Relaxed structures from a DFT study of Si(OEt)4 adsorbed on amorphous InGaZnO4 with 6.9 OH per nm²

They can include metastable forms and reference structures, such as a clean host or a free molecule. Learned potentials proposed many of the starting structures, and made any amorphous part.

A slab (C8Ga12H34In12O59SiZn12), relaxed in r2SCAN+rVV10 with the first 49 atoms held:
138
Lattice="10.829 0 0 0.3179 10.7511 0 0 0 36" pbc="T T F"
H 6.159 1.301 5.038
H 9.985 6.903 5
O 6.706 1.677 5.732
H 1.831 8.44 5.737
O 10.09 6.826 5.95
O 8.868 9.608 6.05
H 6.772 5.285 6.134
O 2.513 8.651 6.381
H 3.297 10.146 6.561
Zn 3.717 7.121 6.902
Zn 6.086 3.032 7.03
O 6.423 4.947 6.963
O 2.601 5.678 7.016
In 7.698 0.346 7.124
Zn 0.766 6.134 7.088
Ga 9.493 8.29 7.071
O 3.888 10.652 7.162
O 5.386 7.717 7.442
O 4.489 2.702 8.114
O 0.259 7.92 8.051
O 1.716 3.176 8.243
Zn 1.709 9.127 8.236
Ga 4.83 9.322 8.173
O 7.258 2.042 8.269
In 2.622 1.39 8.402
H 9.552 5.044 8.396
O 10.501 5.272 8.447
O 8.415 7.617 8.45
O 6.345 10.305 8.376
In 3.377 4.463 8.578
In 6.727 6.307 8.645
O 9.246 10.389 8.787
O 0.994 0.127 8.881
O 3.435 8.629 9.243
In 5.629 1.426 9.6
O 8.09 4.944 9.619
O 4.987 5.459 9.582
Ga 10.218 0.599 9.681
O 9.913 2.411 9.734
Zn 8.079 2.971 9.749
In 10.23 7.105 9.838
In 7.68 9.351 9.783
In 0.573 3.853 9.89
O 3.678 0.929 10.12
O 2.184 5.177 10.183
Zn 4.381 7.154 10.381
O 6.287 7.765 10.385
O 6.467 2.804 10.964
Zn 2.419 8.977 10.968
O 0.559 8.511 10.883
O 6.577 0.072 10.969
O 1.546 2.35 11.117
O 10.4 5.539 11.205
Zn 5.666 4.569 11.285
Ga 8.683 4.975 11.431
O 9.975 0.342 11.529
O 8.764 8.318 11.455
Ga 2.906 1.19 11.873
O 3.286 7.305 11.901
Ga 7.116 7.543 12.057
Ga 10.28 9.338 12.101
O 8.926 3.316 12.214
O 7.194 5.717 12.226
In 2.293 5.425 12.279
O 3.058 10.104 12.32
In 10.77 2.177 12.46
In 6.551 1.256 12.594
O 4.296 4.653 12.699
O 4.46 1.691 12.882
O 5.978 8.418 13.175
Zn 4.07 8.603 13.168
O 1.638 1.309 13.465
O 0.957 4.038 13.476
Ga 4.802 3.273 13.785
O 1.207 6.585 13.788
O 10.759 9.556 13.867
O 6.648 2.894 14.011
Ga 8.433 3.364 14.021
O 7.793 10.74 13.997
Zn 1.848 10.265 14.209
H 1.725 7.265 14.268
O 9.742 2.104 14.447
H 5.853 5.883 14.352
Ga 6.938 9.216 14.541
O 9.094 4.99 14.597
O 8.252 7.894 14.606
Ga 0.176 5.295 14.727
O 2.869 8.658 14.731
Zn 9.232 0.306 14.767
In 1.616 2.552 15.089
O 6.187 5.672 15.235
O 3.711 3.191 15.305
Ga 7.91 6.237 15.35
Zn 10.079 8.374 15.291
H 3.411 8.805 15.518
H 3.791 3.987 15.847
O 5.666 9.456 15.814
O 1.465 0.663 16.013
O 0.931 4.211 16.102
H 2.942 6.061 16.081
O 10.511 6.675 16.065
H 5.673 10.352 16.164
O 9.925 10.013 16.376
H 0.713 0.464 16.585
H 1.129 4.687 16.95
C 3.219 6.304 17.111
H 4.054 7.006 17.066
H 9.334 9.942 17.131
H 9.967 2.336 17.178
O 8.33 6.5 17.156
H 1.667 7.779 17.334
H 3.573 5.399 17.617
H 6.187 8.11 17.602
Si 10.172 6.284 17.67
H 6.558 5.627 17.766
C 2.046 6.898 17.87
O 9.668 4.776 18.117
O 1.009 5.941 18.061
C 9.759 2.401 18.249
C 7.295 6.337 18.152
H 8.678 2.337 18.388
C 6.649 7.661 18.483
O 9.929 7.597 18.645
H 0.551 3.751 18.711
H 10.225 1.549 18.752
C 10.291 3.707 18.803
H 2.389 7.237 18.854
H 7.395 8.352 18.878
H 7.764 5.891 19.03
H 5.875 7.516 19.242
H 0.534 8.744 19.569
C 10.659 7.939 19.814
H 10.057 3.791 19.872
H 0.417 7.084 20.164
H 9.129 9.265 20.555
C 9.697 8.395 20.889
H 8.99 7.6 21.132
H 10.24 8.668 21.796

A slab (C8Ga12H34In12O59SiZn12), relaxed in r2SCAN+rVV10 with the first 49 atoms held:
138
Lattice="10.829 0 0 0.3179 10.7511 0 0 0 36" pbc="T T F"
H 6.159 1.301 5.038
H 9.985 6.903 5
O 6.706 1.677 5.732
H 1.831 8.44 5.737
O 10.09 6.826 5.95
O 8.868 9.608 6.05
H 6.772 5.285 6.134
O 2.513 8.651 6.381
H 3.297 10.146 6.561
Zn 3.717 7.121 6.902
Zn 6.086 3.032 7.03
O 6.423 4.947 6.963
O 2.601 5.678 7.016
In 7.698 0.346 7.124
Zn 0.766 6.134 7.088
Ga 9.493 8.29 7.071
O 3.888 10.652 7.162
O 5.386 7.717 7.442
O 4.489 2.702 8.114
O 0.259 7.92 8.051
O 1.716 3.176 8.243
Zn 1.709 9.127 8.236
Ga 4.83 9.322 8.173
O 7.258 2.042 8.269
In 2.622 1.39 8.402
H 9.552 5.044 8.396
O 10.501 5.272 8.447
O 8.415 7.617 8.45
O 6.345 10.305 8.376
In 3.377 4.463 8.578
In 6.727 6.307 8.645
O 9.246 10.389 8.787
O 0.994 0.127 8.881
O 3.435 8.629 9.243
In 5.629 1.426 9.6
O 8.09 4.944 9.619
O 4.987 5.459 9.582
Ga 10.218 0.599 9.681
O 9.913 2.411 9.734
Zn 8.079 2.971 9.749
In 10.23 7.105 9.838
In 7.68 9.351 9.783
In 0.573 3.853 9.89
O 3.678 0.929 10.12
O 2.184 5.177 10.183
Zn 4.381 7.154 10.381
O 6.287 7.765 10.385
O 6.467 2.804 10.964
Zn 2.419 8.977 10.968
O 0.558 8.514 10.878
O 6.574 0.069 10.974
O 1.544 2.354 11.119
O 10.402 5.54 11.205
Zn 5.665 4.564 11.291
Ga 8.684 4.978 11.429
O 9.966 0.342 11.526
O 8.762 8.314 11.459
Ga 2.903 1.191 11.874
O 3.289 7.307 11.899
Ga 7.112 7.537 12.054
Ga 10.277 9.337 12.095
O 8.926 3.32 12.213
O 7.195 5.714 12.225
In 2.303 5.421 12.283
O 3.074 10.104 12.311
In 10.761 2.175 12.451
In 6.534 1.251 12.604
O 4.299 4.651 12.704
O 4.449 1.695 12.89
O 5.997 8.393 13.205
Zn 4.091 8.602 13.156
O 1.619 1.295 13.455
O 0.987 4.04 13.497
Ga 4.78 3.274 13.805
O 1.22 6.582 13.786
O 10.756 9.561 13.856
O 6.64 2.897 14.012
Ga 8.426 3.378 14.017
O 7.769 10.727 14.012
Zn 1.852 10.252 14.195
H 1.744 7.258 14.267
O 9.73 2.104 14.44
H 5.891 5.897 14.408
O 9.118 4.998 14.587
Ga 6.94 9.195 14.584
Ga 0.193 5.295 14.736
O 8.268 7.898 14.712
O 2.885 8.662 14.706
Zn 9.214 0.304 14.75
In 1.544 2.517 15.095
O 3.64 3.194 15.296
O 6.233 5.645 15.275
Zn 10.113 8.391 15.296
Ga 7.95 6.22 15.413
H 3.416 8.799 15.501
H 3.718 3.967 15.87
O 5.67 9.399 15.864
O 1.428 0.623 16.012
O 0.837 4.152 16.145
H 2.811 6.01 16.117
O 10.596 6.703 16.069
H 5.674 10.278 16.251
O 9.946 10.045 16.376
H 0.651 0.392 16.54
H 4.103 7.056 16.725
H 0.261 4.172 16.939
C 3.231 6.467 17.017
H 1.8 8.077 17.02
H 9.33 9.93 17.106
O 8.454 6.269 17.201
H 6.156 7.65 17.547
H 3.569 5.674 17.69
Si 10.358 6.476 17.714
C 2.18 7.314 17.715
H 6.804 5.229 17.876
C 7.448 6.05 18.208
O 1.14 6.509 18.215
O 10.136 4.896 18.255
H 10.618 2.293 18.467
C 6.634 7.298 18.462
O 9.789 7.803 18.534
H 2.643 7.85 18.555
H 7.274 8.092 18.845
H 0.463 9.209 18.77
H 1.109 4.335 19.12
H 7.969 5.723 19.11
H 5.85 7.09 19.194
C 10.865 4.264 19.312
C 10.412 2.823 19.401
C 10.586 8.631 19.379
H 9.103 10.203 19.46
H 9.34 2.762 19.595
H 0.345 8.017 20.066
C 9.671 9.564 20.141
H 0.114 2.308 20.204
H 10.667 4.792 20.252
H 8.961 8.999 20.746
H 10.253 10.211 20.8

A slab (C8Ga12H34In12O59SiZn12), relaxed in r2SCAN+rVV10 with the first 49 atoms held:
138
Lattice="10.829 0 0 0.3179 10.7511 0 0 0 36" pbc="T T F"
H 6.159 1.301 5.038
H 9.985 6.903 5
O 6.706 1.677 5.732
H 1.831 8.44 5.737
O 10.09 6.826 5.95
O 8.868 9.608 6.05
H 6.772 5.285 6.134
O 2.513 8.651 6.381
H 3.297 10.146 6.561
Zn 3.717 7.121 6.902
Zn 6.086 3.032 7.03
O 6.423 4.947 6.963
O 2.601 5.678 7.016
In 7.698 0.346 7.124
Zn 0.766 6.134 7.088
Ga 9.493 8.29 7.071
O 3.888 10.652 7.162
O 5.386 7.717 7.442
O 4.489 2.702 8.114
O 0.259 7.92 8.051
O 1.716 3.176 8.243
Zn 1.709 9.127 8.236
Ga 4.83 9.322 8.173
O 7.258 2.042 8.269
In 2.622 1.39 8.402
H 9.552 5.044 8.396
O 10.501 5.272 8.447
O 8.415 7.617 8.45
O 6.345 10.305 8.376
In 3.377 4.463 8.578
In 6.727 6.307 8.645
O 9.246 10.389 8.787
O 0.994 0.127 8.881
O 3.435 8.629 9.243
In 5.629 1.426 9.6
O 8.09 4.944 9.619
O 4.987 5.459 9.582
Ga 10.218 0.599 9.681
O 9.913 2.411 9.734
Zn 8.079 2.971 9.749
In 10.23 7.105 9.838
In 7.68 9.351 9.783
In 0.573 3.853 9.89
O 3.678 0.929 10.12
O 2.184 5.177 10.183
Zn 4.381 7.154 10.381
O 6.287 7.765 10.385
O 6.467 2.804 10.964
Zn 2.419 8.977 10.968
O 0.558 8.514 10.878
O 6.574 0.07 10.974
O 1.545 2.355 11.12
O 10.402 5.54 11.205
Zn 5.665 4.564 11.291
Ga 8.684 4.978 11.43
O 9.967 0.342 11.526
O 8.762 8.314 11.459
Ga 2.904 1.192 11.874
O 3.289 7.306 11.9
Ga 7.112 7.537 12.054
Ga 10.278 9.337 12.094
O 8.927 3.32 12.213
O 7.194 5.714 12.225
In 2.302 5.421 12.283
O 3.072 10.105 12.311
In 10.763 2.176 12.453
In 6.536 1.252 12.603
O 4.298 4.651 12.704
O 4.45 1.694 12.89
O 5.997 8.394 13.204
Zn 4.09 8.603 13.155
O 1.621 1.297 13.458
O 0.986 4.04 13.499
Ga 4.781 3.274 13.805
O 1.215 6.583 13.785
O 10.757 9.56 13.856
O 6.64 2.897 14.012
Ga 8.427 3.378 14.017
O 7.77 10.727 14.012
Zn 1.853 10.253 14.195
H 1.74 7.257 14.266
O 9.73 2.103 14.44
H 5.889 5.896 14.405
O 9.116 4.999 14.587
Ga 6.941 9.195 14.583
Ga 0.19 5.294 14.736
O 8.27 7.895 14.705
O 2.886 8.663 14.705
Zn 9.215 0.303 14.75
In 1.549 2.517 15.099
O 3.645 3.192 15.298
O 6.23 5.646 15.274
Zn 10.112 8.388 15.293
Ga 7.948 6.22 15.412
H 3.416 8.8 15.501
H 3.722 3.969 15.869
O 5.678 9.395 15.868
O 1.43 0.622 16.013
O 0.842 4.157 16.14
H 2.836 6.015 16.113
O 10.599 6.702 16.072
H 5.68 10.276 16.252
O 9.942 10.04 16.375
H 0.654 0.395 16.544
H 4.12 7.075 16.715
H 0.327 4.18 16.973
C 3.254 6.48 17.011
H 1.81 8.078 17.012
H 9.322 9.924 17.102
O 8.453 6.277 17.198
H 6.165 7.669 17.568
H 3.602 5.692 17.686
Si 10.372 6.48 17.717
C 2.196 7.319 17.708
H 6.799 5.24 17.868
C 7.45 6.053 18.205
O 1.162 6.502 18.204
O 10.15 4.916 18.292
C 6.645 7.303 18.477
O 9.808 7.806 18.54
H 2.654 7.859 18.548
H 0.501 2.543 18.698
H 1.776 3.784 18.743
H 0.466 9.23 18.758
H 7.291 8.088 18.868
H 7.972 5.713 19.102
H 5.862 7.091 19.21
C 0.922 3.369 19.279
C 10.61 8.638 19.376
C 10.71 4.441 19.522
H 9.102 10.181 19.5
H 0.393 8.027 20.046
H 9.878 4.036 20.107
H 0.324 5.269 20.08
H 1.275 2.962 20.229
C 9.698 9.55 20.165
H 9.012 8.969 20.783
H 10.284 10.204 20.814

A slab (C8Ga12H34In12O59SiZn12), relaxed in r2SCAN+rVV10 with the first 49 atoms held:
138
Lattice="10.829 0 0 0.3179 10.7511 0 0 0 36" pbc="T T F"
H 6.159 1.301 5.038
H 9.985 6.903 5
O 6.706 1.677 5.732
H 1.831 8.44 5.737
O 10.09 6.826 5.95
O 8.868 9.608 6.05
H 6.772 5.285 6.134
O 2.513 8.651 6.381
H 3.297 10.146 6.561
Zn 3.717 7.121 6.902
Zn 6.086 3.032 7.03
O 6.423 4.947 6.963
O 2.601 5.678 7.016
In 7.698 0.346 7.124
Zn 0.766 6.134 7.088
Ga 9.493 8.29 7.071
O 3.888 10.652 7.162
O 5.386 7.717 7.442
O 4.489 2.702 8.114
O 0.259 7.92 8.051
O 1.716 3.176 8.243
Zn 1.709 9.127 8.236
Ga 4.83 9.322 8.173
O 7.258 2.042 8.269
In 2.622 1.39 8.402
H 9.552 5.044 8.396
O 10.501 5.272 8.447
O 8.415 7.617 8.45
O 6.345 10.305 8.376
In 3.377 4.463 8.578
In 6.727 6.307 8.645
O 9.246 10.389 8.787
O 0.994 0.127 8.881
O 3.435 8.629 9.243
In 5.629 1.426 9.6
O 8.09 4.944 9.619
O 4.987 5.459 9.582
Ga 10.218 0.599 9.681
O 9.913 2.411 9.734
Zn 8.079 2.971 9.749
In 10.23 7.105 9.838
In 7.68 9.351 9.783
In 0.573 3.853 9.89
O 3.678 0.929 10.12
O 2.184 5.177 10.183
Zn 4.381 7.154 10.381
O 6.287 7.765 10.385
O 6.467 2.804 10.964
Zn 2.419 8.977 10.968
O 0.559 8.515 10.876
O 6.574 0.07 10.973
O 1.545 2.352 11.117
O 10.402 5.54 11.205
Zn 5.665 4.565 11.292
Ga 8.684 4.978 11.429
O 9.966 0.342 11.526
O 8.763 8.313 11.456
Ga 2.904 1.19 11.873
O 3.288 7.305 11.9
Ga 7.113 7.537 12.055
Ga 10.277 9.336 12.092
O 8.927 3.322 12.216
O 7.195 5.714 12.226
In 2.301 5.42 12.283
O 3.075 10.101 12.314
In 10.763 2.177 12.45
In 6.536 1.252 12.602
O 4.299 4.651 12.705
O 4.45 1.694 12.89
O 5.996 8.393 13.204
Zn 4.089 8.597 13.159
O 1.62 1.293 13.453
O 0.986 4.039 13.492
Ga 4.782 3.273 13.804
O 1.215 6.582 13.792
O 10.759 9.555 13.853
O 6.642 2.897 14.012
Ga 8.429 3.377 14.021
O 7.771 10.726 14.007
Zn 1.852 10.248 14.193
H 1.741 7.257 14.272
O 9.733 2.102 14.44
H 5.889 5.898 14.414
O 9.12 4.995 14.602
Ga 6.947 9.192 14.579
Zn 9.216 0.301 14.741
Ga 0.196 5.291 14.74
O 8.275 7.89 14.684
O 2.878 8.652 14.708
In 1.552 2.51 15.094
O 3.648 3.188 15.297
O 6.234 5.648 15.282
Zn 10.117 8.379 15.291
Ga 7.951 6.224 15.411
H 3.4 8.782 15.51
H 3.717 3.966 15.867
O 5.692 9.391 15.873
O 1.433 0.616 16.011
O 0.863 4.155 16.132
H 2.905 6.064 16.122
O 10.598 6.7 16.087
H 5.692 10.277 16.248
O 9.951 10.034 16.357
H 0.644 0.389 16.523
H 4.138 7.128 16.815
H 0.335 4.17 16.958
C 3.285 6.489 17.055
H 1.787 8.038 17.109
H 9.376 9.941 17.122
O 8.447 6.334 17.2
H 6.219 7.797 17.633
H 3.642 5.676 17.694
Si 10.368 6.434 17.725
C 2.183 7.253 17.77
H 6.762 5.339 17.857
O 10.103 4.848 18.226
C 7.447 6.117 18.211
O 1.167 6.373 18.188
C 6.691 7.388 18.528
H 0.219 2.385 18.607
O 9.863 7.725 18.633
H 1.612 3.487 18.71
H 2.603 7.761 18.65
H 0.734 9.831 18.679
H 7.37 8.137 18.936
H 7.962 5.731 19.093
C 0.706 3.152 19.217
H 5.908 7.183 19.263
H 9.996 10.322 19.345
C 10.6 4.318 19.46
C 10.892 9.725 19.533
C 10.537 8.271 19.763
H 9.729 3.99 20.038
H 0.288 5.096 20.027
H 0.608 7.692 19.984
H 0.994 2.693 20.164
H 0.559 10.135 20.416
H 9.859 8.182 20.619

A slab (C8Ga12H34In12O59SiZn12), relaxed in r2SCAN+rVV10 with the first 49 atoms held:
138
Lattice="10.829 0 0 0.3179 10.7511 0 0 0 36" pbc="T T F"
H 6.159 1.301 5.038
H 9.985 6.903 5
O 6.706 1.677 5.732
H 1.831 8.44 5.737
O 10.09 6.826 5.95
O 8.868 9.608 6.05
H 6.772 5.285 6.134
O 2.513 8.651 6.381
H 3.297 10.146 6.561
Zn 3.717 7.121 6.902
Zn 6.086 3.032 7.03
O 6.423 4.947 6.963
O 2.601 5.678 7.016
In 7.698 0.346 7.124
Zn 0.766 6.134 7.088
Ga 9.493 8.29 7.071
O 3.888 10.652 7.162
O 5.386 7.717 7.442
O 4.489 2.702 8.114
O 0.259 7.92 8.051
O 1.716 3.176 8.243
Zn 1.709 9.127 8.236
Ga 4.83 9.322 8.173
O 7.258 2.042 8.269
In 2.622 1.39 8.402
H 9.552 5.044 8.396
O 10.501 5.272 8.447
O 8.415 7.617 8.45
O 6.345 10.305 8.376
In 3.377 4.463 8.578
In 6.727 6.307 8.645
O 9.246 10.389 8.787
O 0.994 0.127 8.881
O 3.435 8.629 9.243
In 5.629 1.426 9.6
O 8.09 4.944 9.619
O 4.987 5.459 9.582
Ga 10.218 0.599 9.681
O 9.913 2.411 9.734
Zn 8.079 2.971 9.749
In 10.23 7.105 9.838
In 7.68 9.351 9.783
In 0.573 3.853 9.89
O 3.678 0.929 10.12
O 2.184 5.177 10.183
Zn 4.381 7.154 10.381
O 6.287 7.765 10.385
O 6.467 2.804 10.964
Zn 2.419 8.977 10.968
O 0.567 8.505 10.878
O 6.582 0.075 10.965
O 1.537 2.358 11.115
O 10.396 5.539 11.213
Zn 5.67 4.575 11.296
Ga 8.673 4.984 11.432
O 8.768 8.322 11.426
O 9.963 0.347 11.521
Ga 2.895 1.192 11.86
O 3.305 7.319 11.909
Ga 7.126 7.551 12.106
Ga 10.27 9.338 12.067
O 8.902 3.305 12.192
O 7.177 5.718 12.215
In 2.311 5.427 12.278
O 3.038 10.106 12.331
In 10.752 2.183 12.441
In 6.536 1.262 12.587
O 4.252 4.587 12.657
O 4.455 1.64 12.856
Zn 4.1 8.62 13.148
O 5.999 8.489 13.222
O 1.642 1.345 13.453
O 0.96 4.066 13.522
Ga 4.714 3.223 13.77
O 1.328 6.586 13.825
O 10.811 9.625 13.807
O 7.454 0.031 14.014
O 6.587 2.93 14.027
Ga 8.385 3.348 13.991
Zn 1.872 10.3 14.16
H 1.862 7.275 14.273
O 8.39 7.866 14.327
O 9.729 2.11 14.424
O 9.11 4.904 14.581
Ga 7.09 9.172 14.556
Zn 9.237 0.31 14.713
Ga 0.206 5.349 14.745
O 2.901 8.702 14.736
In 1.503 2.576 15.086
O 3.59 3.127 15.241
Zn 10.283 8.408 15.188
Ga 8.486 6.398 15.469
H 3.315 8.721 15.605
O 10.307 6.687 15.924
O 1.246 0.678 15.986
H 3.989 3.294 16.126
H 3.824 0.266 16.154
O 0.914 4.268 16.198
O 6.419 9.097 16.237
H 4.571 5.782 16.291
O 9.853 9.996 16.328
H 0.453 0.453 16.491
O 7.148 6.197 16.632
H 6.321 9.967 16.65
H 7.702 1.761 16.671
H 6.739 7.068 16.762
H 7.802 3.516 16.93
H 9.104 9.87 16.921
H 10.044 2.405 17.024
H 0.366 4.268 16.987
H 2.992 5.444 17.046
C 3.869 0.47 17.226
C 4.024 5.742 17.235
H 3.182 1.293 17.43
C 7.953 2.538 17.406
O 5.225 0.879 17.514
O 4.713 3.46 17.638
H 4.022 6.748 17.662
H 4.495 9.184 17.848
H 2.79 9.701 17.775
C 9.375 2.383 17.885
C 3.804 10.008 18.04
C 4.705 4.802 18.198
H 9.508 1.428 18.396
Si 5.479 2.226 18.397
H 5.74 5.109 18.361
O 7.077 2.436 18.531
H 9.635 3.186 18.578
H 3.82 10.237 19.107
H 4.179 4.761 19.156
O 4.849 2.141 19.887
H 5.588 0.277 20.427
C 5.352 1.245 20.884
H 6.281 1.657 21.29
H 3.393 0.664 21.555
C 4.312 1.084 21.966
H 4.077 2.049 22.414
H 4.679 0.417 22.748

The free adsorbate (C8H20O4Si), relaxed in r2SCAN+rVV10:
33
C8H20O4Si
Si 0.069 -0.009 0.057
C -0.426 -3.287 -0.073
C 0.424 -2.543 0.934
O -0.043 -1.209 1.147
H -0.37 -2.814 -1.056
H -1.47 -3.301 0.242
H -0.079 -4.318 -0.169
H 1.468 -2.511 0.608
H 0.388 -3.037 1.907
C -0.547 1.44 3.25
C 0.461 1.642 2.141
O -0.137 1.384 0.868
H -0.102 1.68 4.218
H -1.413 2.086 3.097
H -0.883 0.403 3.268
H 0.817 2.676 2.121
H 1.331 0.993 2.29
C 3.294 0.154 -2.227
C 1.934 0.624 -1.771
O 1.516 -0.173 -0.662
H 4.021 0.247 -1.42
H 3.252 -0.892 -2.534
H 3.637 0.75 -3.074
H 1.97 1.677 -1.468
H 1.199 0.534 -2.578
C -2.73 1.689 -1.371
C -2.424 0.289 -0.89
O -1.05 -0.031 -1.12
H -2.491 1.787 -2.431
H -3.79 1.916 -1.233
H -2.142 2.416 -0.811
H -2.665 0.188 0.175
H -3.019 -0.45 -1.435
